Relaxed structures from a DFT study of SnCl4 adsorbed on amorphous Al2O3 with 7.2 OH per nm²

They can include metastable forms and reference structures, such as a clean host or a free molecule. Learned potentials proposed many of the starting structures, and made any amorphous part.

A slab (Al36Cl4H14O61Sn), relaxed in r2SCAN+rVV10 with the first 52 atoms held:
116
Lattice="10.3634 0 0 -0.0736 10.699 0 0 0 33" pbc="T T F"
H 0.559 4.656 5
H 9.607 0.713 5.199
H 5.632 10.403 5.731
O 0.467 5.129 5.829
O 9.748 10.666 5.761
H 9.216 6.821 6.071
O 5.081 10.394 6.52
H 5.85 3.325 6.611
H 1.074 0.032 6.696
O 8.667 6.339 6.703
O 9.895 2.857 6.856
O 7.309 9.059 6.923
O 7.394 1.112 7.008
O 5.21 2.731 7.013
O 2.407 3.369 7.13
Al 9.449 4.684 7.081
Al 1.776 5.05 7.104
O 2.843 6.349 7.106
Al 8.641 10.293 7.097
O 1.708 0.529 7.281
Al 1.059 2.227 7.485
Al 5.694 1.061 7.626
O 7.882 4.029 7.639
O 9.609 8.793 7.656
Al 5.698 9.097 7.78
Al 8.473 2.212 7.85
Al 8.071 7.673 7.858
O 3.776 9.044 8.201
Al 3.864 3.176 8.336
O 0.419 4.942 8.326
O 9.387 0.712 8.424
Al 3.141 7.388 8.432
O 4.031 1.361 8.509
O 6.329 7.542 8.528
Al 2.936 10.63 8.5
O 5.972 10.427 8.972
Al 6.879 4.149 9.114
O 0.801 2.328 9.245
O 5.134 4.168 9.174
Al 10.305 8.272 9.16
O 1.593 7.613 9.329
O 9.011 7.104 9.36
O 7.605 2.534 9.503
O 2.728 4.054 9.619
Al 0.226 0.58 9.739
O 4.096 6.629 9.674
Al 0.954 4.024 9.782
O 1.936 10.629 9.955
O 7.274 5.504 10.122
Al 5.875 6.843 10.183
O 9.971 9.604 10.252
Al 4.009 4.947 10.604
Al 5.891 10.117 10.638
Al 8.886 5.947 10.69
O 10.03 4.549 10.922
Al 8.024 1.81 11.084
Al 2.006 7.245 11.087
O 9.748 1.306 11.229
O 6.388 8.46 11.207
O 4.402 10.556 11.488
O 6.894 0.55 11.575
O 2.478 5.621 11.607
O 5.248 5.968 11.606
O 0.282 7.413 11.653
Al 2.578 10.395 11.672
O 4.464 3.599 11.835
Al 10.126 9.115 11.892
O 2.759 8.528 12.038
O 7.642 3.122 12.177
O 2.315 1.454 12.283
O 8.601 5.944 12.493
O 0.916 10.211 12.526
Al 0.445 1.182 12.717
Al 9.623 4.376 12.749
Al 6.012 3.355 12.78
Al 3.495 2.564 12.903
Al 7.101 8.544 12.891
Al 5.403 0.237 13.029
O 8.853 8.618 12.965
O 0.261 2.923 13.252
Al 5.154 6.162 13.308
Al 2.265 5.364 13.382
O 5.108 1.909 13.485
O 0.528 5.477 13.488
Al 9.983 7.034 13.453
H 1.155 3.26 13.6
O 3.526 6.563 13.849
O 6.505 7.177 13.8
O 6.707 10.051 13.812
O 2.596 3.706 13.949
O 6.073 4.743 13.889
Al 2.898 8.324 13.915
O 4.011 9.911 13.874
O 9.478 0.933 13.989
Al 7.643 5.664 14.089
O 1.03 8.005 14.155
O 8.639 4.153 14.319
Al 8.108 10.677 14.735
Al 9.228 2.558 14.789
H 4.011 9.986 14.849
O 8.879 6.737 14.935
H 0.942 8.237 15.09
Cl 2.085 0.966 15.437
H 8.617 7.584 15.356
O 7.792 1.606 15.516
O 3.054 8.587 15.664
O 8.545 9.396 15.812
H 7.011 1.92 15.984
O 0.065 3.088 16.038
H 10.165 3.981 16.311
H 3.109 7.834 16.253
Sn 2.237 3.15 16.357
Cl 1.867 5.511 16.449
Cl 4.618 3.257 16.463
H 8.958 9.58 16.657
Cl 1.872 2.656 18.614

A slab (Al36Cl4H14O61Sn), relaxed in r2SCAN+rVV10 with the first 52 atoms held:
116
Lattice="10.3634 0 0 -0.0736 10.699 0 0 0 33" pbc="T T F"
H 0.559 4.656 5
H 9.607 0.713 5.199
H 5.632 10.403 5.731
O 0.467 5.129 5.829
O 9.748 10.666 5.761
H 9.216 6.821 6.071
O 5.081 10.394 6.52
H 5.85 3.325 6.611
H 1.074 0.032 6.696
O 8.667 6.339 6.703
O 9.895 2.857 6.856
O 7.309 9.059 6.923
O 7.394 1.112 7.008
O 5.21 2.731 7.013
O 2.407 3.369 7.13
Al 9.449 4.684 7.081
Al 1.776 5.05 7.104
O 2.843 6.349 7.106
Al 8.641 10.293 7.097
O 1.708 0.529 7.281
Al 1.059 2.227 7.485
Al 5.694 1.061 7.626
O 7.882 4.029 7.639
O 9.609 8.793 7.656
Al 5.698 9.097 7.78
Al 8.473 2.212 7.85
Al 8.071 7.673 7.858
O 3.776 9.044 8.201
Al 3.864 3.176 8.336
O 0.419 4.942 8.326
O 9.387 0.712 8.424
Al 3.141 7.388 8.432
O 4.031 1.361 8.509
O 6.329 7.542 8.528
Al 2.936 10.63 8.5
O 5.972 10.427 8.972
Al 6.879 4.149 9.114
O 0.801 2.328 9.245
O 5.134 4.168 9.174
Al 10.305 8.272 9.16
O 1.593 7.613 9.329
O 9.011 7.104 9.36
O 7.605 2.534 9.503
O 2.728 4.054 9.619
Al 0.226 0.58 9.739
O 4.096 6.629 9.674
Al 0.954 4.024 9.782
O 1.936 10.629 9.955
O 7.274 5.504 10.122
Al 5.875 6.843 10.183
O 9.971 9.604 10.252
Al 4.009 4.947 10.604
Al 5.885 10.118 10.637
Al 8.888 5.946 10.691
O 10.027 4.54 10.923
Al 8.022 1.81 11.084
Al 2.006 7.245 11.084
O 9.748 1.314 11.228
O 6.381 8.463 11.21
O 4.398 10.568 11.489
O 6.89 0.55 11.575
O 2.482 5.623 11.61
O 5.25 5.963 11.604
O 0.28 7.408 11.644
Al 2.575 10.401 11.669
O 4.453 3.599 11.849
Al 10.129 9.111 11.892
O 2.755 8.534 12.031
O 7.637 3.123 12.171
O 2.307 1.462 12.29
O 8.598 5.939 12.492
O 0.915 10.214 12.526
Al 0.434 1.181 12.719
Al 6.011 3.359 12.78
Al 9.615 4.369 12.751
Al 3.498 2.554 12.924
Al 7.103 8.545 12.893
Al 5.416 0.237 13.026
O 8.855 8.612 12.958
O 0.261 2.919 13.292
Al 5.161 6.164 13.306
Al 2.263 5.38 13.387
Al 9.979 7.026 13.446
O 5.117 1.908 13.495
O 0.526 5.47 13.469
H 1.153 3.267 13.612
O 3.534 6.57 13.844
O 6.509 7.177 13.802
O 6.72 10.055 13.814
O 6.076 4.744 13.888
Al 2.902 8.325 13.907
O 4.057 9.869 13.868
O 9.466 0.933 13.98
O 2.608 3.72 13.975
Al 7.649 5.66 14.099
O 1.032 7.996 14.138
O 8.639 4.145 14.315
Al 8.111 10.68 14.742
Al 9.23 2.562 14.806
H 4.076 9.928 14.844
O 8.883 6.739 14.929
H 0.946 8.227 15.074
Cl 2.359 1.01 15.438
H 8.623 7.584 15.352
O 7.799 1.605 15.545
O 3.034 8.594 15.659
O 8.551 9.397 15.814
H 6.994 1.932 15.962
O 0.101 2.878 16.057
H 3.092 7.836 16.242
Sn 2.297 3.234 16.27
Cl 1.802 5.551 16.379
Cl 4.661 3.44 16.53
H 8.979 9.565 16.654
H 10.242 2.792 16.993
Cl 1.8 2.733 18.535

A slab (Al36Cl4H14O61Sn), relaxed in r2SCAN+rVV10 with the first 52 atoms held:
116
Lattice="10.3634 0 0 -0.0736 10.699 0 0 0 33" pbc="T T F"
H 0.559 4.656 5
H 9.607 0.713 5.199
H 5.632 10.403 5.731
O 0.467 5.129 5.829
O 9.748 10.666 5.761
H 9.216 6.821 6.071
O 5.081 10.394 6.52
H 5.85 3.325 6.611
H 1.074 0.032 6.696
O 8.667 6.339 6.703
O 9.895 2.857 6.856
O 7.309 9.059 6.923
O 7.394 1.112 7.008
O 5.21 2.731 7.013
O 2.407 3.369 7.13
Al 9.449 4.684 7.081
Al 1.776 5.05 7.104
O 2.843 6.349 7.106
Al 8.641 10.293 7.097
O 1.708 0.529 7.281
Al 1.059 2.227 7.485
Al 5.694 1.061 7.626
O 7.882 4.029 7.639
O 9.609 8.793 7.656
Al 5.698 9.097 7.78
Al 8.473 2.212 7.85
Al 8.071 7.673 7.858
O 3.776 9.044 8.201
Al 3.864 3.176 8.336
O 0.419 4.942 8.326
O 9.387 0.712 8.424
Al 3.141 7.388 8.432
O 4.031 1.361 8.509
O 6.329 7.542 8.528
Al 2.936 10.63 8.5
O 5.972 10.427 8.972
Al 6.879 4.149 9.114
O 0.801 2.328 9.245
O 5.134 4.168 9.174
Al 10.305 8.272 9.16
O 1.593 7.613 9.329
O 9.011 7.104 9.36
O 7.605 2.534 9.503
O 2.728 4.054 9.619
Al 0.226 0.58 9.739
O 4.096 6.629 9.674
Al 0.954 4.024 9.782
O 1.936 10.629 9.955
O 7.274 5.504 10.122
Al 5.875 6.843 10.183
O 9.971 9.604 10.252
Al 4.009 4.947 10.604
Al 5.883 10.12 10.64
Al 8.89 5.936 10.7
O 10.054 4.552 10.944
Al 8.016 1.809 11.09
Al 1.995 7.271 11.081
O 9.737 1.305 11.217
O 6.374 8.456 11.202
O 4.389 10.55 11.498
O 6.885 0.546 11.58
O 2.474 5.645 11.574
O 5.24 5.969 11.613
O 0.282 7.433 11.667
Al 2.556 10.393 11.681
O 4.485 3.599 11.816
Al 10.106 9.136 11.9
O 2.756 8.529 12.058
O 7.622 3.106 12.19
O 2.302 1.445 12.271
O 8.614 5.935 12.505
O 0.901 10.229 12.529
Al 0.407 1.212 12.727
Al 3.51 2.535 12.815
Al 6.013 3.349 12.797
Al 9.68 4.36 12.8
Al 7.083 8.531 12.882
Al 5.374 0.228 13.04
O 8.833 8.618 12.964
O 0.201 2.894 13.342
Al 2.251 5.4 13.319
Al 5.147 6.155 13.316
O 5.081 1.908 13.49
O 0.54 5.512 13.52
Al 9.965 7.051 13.46
H 1.557 3.33 13.724
O 2.536 3.696 13.787
O 6.498 7.164 13.799
O 6.655 10.019 13.81
O 6.051 4.732 13.914
O 3.51 6.544 13.864
Al 2.878 8.331 13.934
O 3.935 9.959 13.897
O 9.443 0.855 13.979
Al 7.645 5.653 14.093
O 1.014 8.03 14.177
O 8.635 4.167 14.35
Al 9.236 2.529 14.712
Al 8.057 10.658 14.731
O 8.864 6.753 14.941
H 3.936 10.055 14.868
H 0.916 8.256 15.112
O 7.733 1.609 15.43
H 8.584 7.597 15.357
Cl 1.924 0.929 15.566
O 3.068 8.548 15.684
O 8.45 9.386 15.838
H 6.995 1.932 15.953
O 10.232 2.979 16.195
H 3.118 7.783 16.256
H 9.957 3.889 16.388
Cl 1.71 5.306 16.662
H 8.899 9.573 16.663
Sn 1.927 2.941 16.812
Cl 4.302 3.068 16.762
Cl 1.456 2.382 19.003

A slab (Al36Cl4H14O61Sn), relaxed in r2SCAN+rVV10 with the first 52 atoms held:
116
Lattice="10.3634 0 0 -0.0736 10.699 0 0 0 33" pbc="T T F"
H 0.559 4.656 5
H 9.607 0.713 5.199
H 5.632 10.403 5.731
O 0.467 5.129 5.829
O 9.748 10.666 5.761
H 9.216 6.821 6.071
O 5.081 10.394 6.52
H 5.85 3.325 6.611
H 1.074 0.032 6.696
O 8.667 6.339 6.703
O 9.895 2.857 6.856
O 7.309 9.059 6.923
O 7.394 1.112 7.008
O 5.21 2.731 7.013
O 2.407 3.369 7.13
Al 9.449 4.684 7.081
Al 1.776 5.05 7.104
O 2.843 6.349 7.106
Al 8.641 10.293 7.097
O 1.708 0.529 7.281
Al 1.059 2.227 7.485
Al 5.694 1.061 7.626
O 7.882 4.029 7.639
O 9.609 8.793 7.656
Al 5.698 9.097 7.78
Al 8.473 2.212 7.85
Al 8.071 7.673 7.858
O 3.776 9.044 8.201
Al 3.864 3.176 8.336
O 0.419 4.942 8.326
O 9.387 0.712 8.424
Al 3.141 7.388 8.432
O 4.031 1.361 8.509
O 6.329 7.542 8.528
Al 2.936 10.63 8.5
O 5.972 10.427 8.972
Al 6.879 4.149 9.114
O 0.801 2.328 9.245
O 5.134 4.168 9.174
Al 10.305 8.272 9.16
O 1.593 7.613 9.329
O 9.011 7.104 9.36
O 7.605 2.534 9.503
O 2.728 4.054 9.619
Al 0.226 0.58 9.739
O 4.096 6.629 9.674
Al 0.954 4.024 9.782
O 1.936 10.629 9.955
O 7.274 5.504 10.122
Al 5.875 6.843 10.183
O 9.971 9.604 10.252
Al 4.009 4.947 10.604
Al 5.883 10.111 10.641
Al 8.886 5.94 10.712
O 10.05 4.546 10.939
Al 8.014 1.803 11.082
Al 2.001 7.268 11.079
O 9.734 1.3 11.223
O 6.374 8.446 11.208
O 4.387 10.548 11.497
O 6.881 0.545 11.575
O 2.49 5.648 11.579
O 5.237 5.975 11.618
O 0.282 7.43 11.649
Al 2.554 10.388 11.684
O 4.506 3.579 11.776
Al 10.106 9.131 11.899
O 2.751 8.531 12.06
O 7.634 3.088 12.195
O 2.303 1.432 12.313
O 8.612 5.942 12.516
O 0.896 10.228 12.527
Al 0.397 1.212 12.732
Al 3.525 2.538 12.78
Al 6.021 3.343 12.777
Al 9.69 4.348 12.791
Al 7.087 8.5 12.89
Al 5.379 0.226 13.037
O 8.836 8.61 12.969
Al 2.266 5.406 13.326
Al 5.157 6.157 13.323
O 0.188 2.873 13.378
Al 9.967 7.026 13.421
O 5.08 1.909 13.486
O 0.555 5.499 13.483
O 2.608 3.709 13.782
O 6.516 7.145 13.839
O 6.654 9.999 13.788
H 1.667 3.346 13.866
O 6.031 4.711 13.895
O 3.518 6.565 13.875
Al 2.859 8.343 13.939
O 3.925 9.982 13.903
O 9.497 0.816 14.048
Al 7.624 5.625 14.201
O 1.005 8.014 14.155
O 8.663 4.171 14.314
Al 9.19 2.523 14.702
Al 8.062 10.614 14.722
H 3.937 10.031 14.878
O 8.951 6.719 14.961
H 0.871 8.231 15.088
O 7.664 1.579 15.335
H 8.669 7.565 15.389
O 3.023 8.639 15.679
O 8.422 9.319 15.801
H 6.969 1.922 15.9
O 9.912 3.045 16.28
H 2.915 7.938 16.322
Cl 1.561 5.392 16.455
H 8.708 9.358 16.713
Cl 7.295 4.964 16.802
H 10.131 2.471 17.023
Sn 9.688 5.035 17.155
Cl 9.563 7.223 18.09
Cl 9.884 3.863 19.18
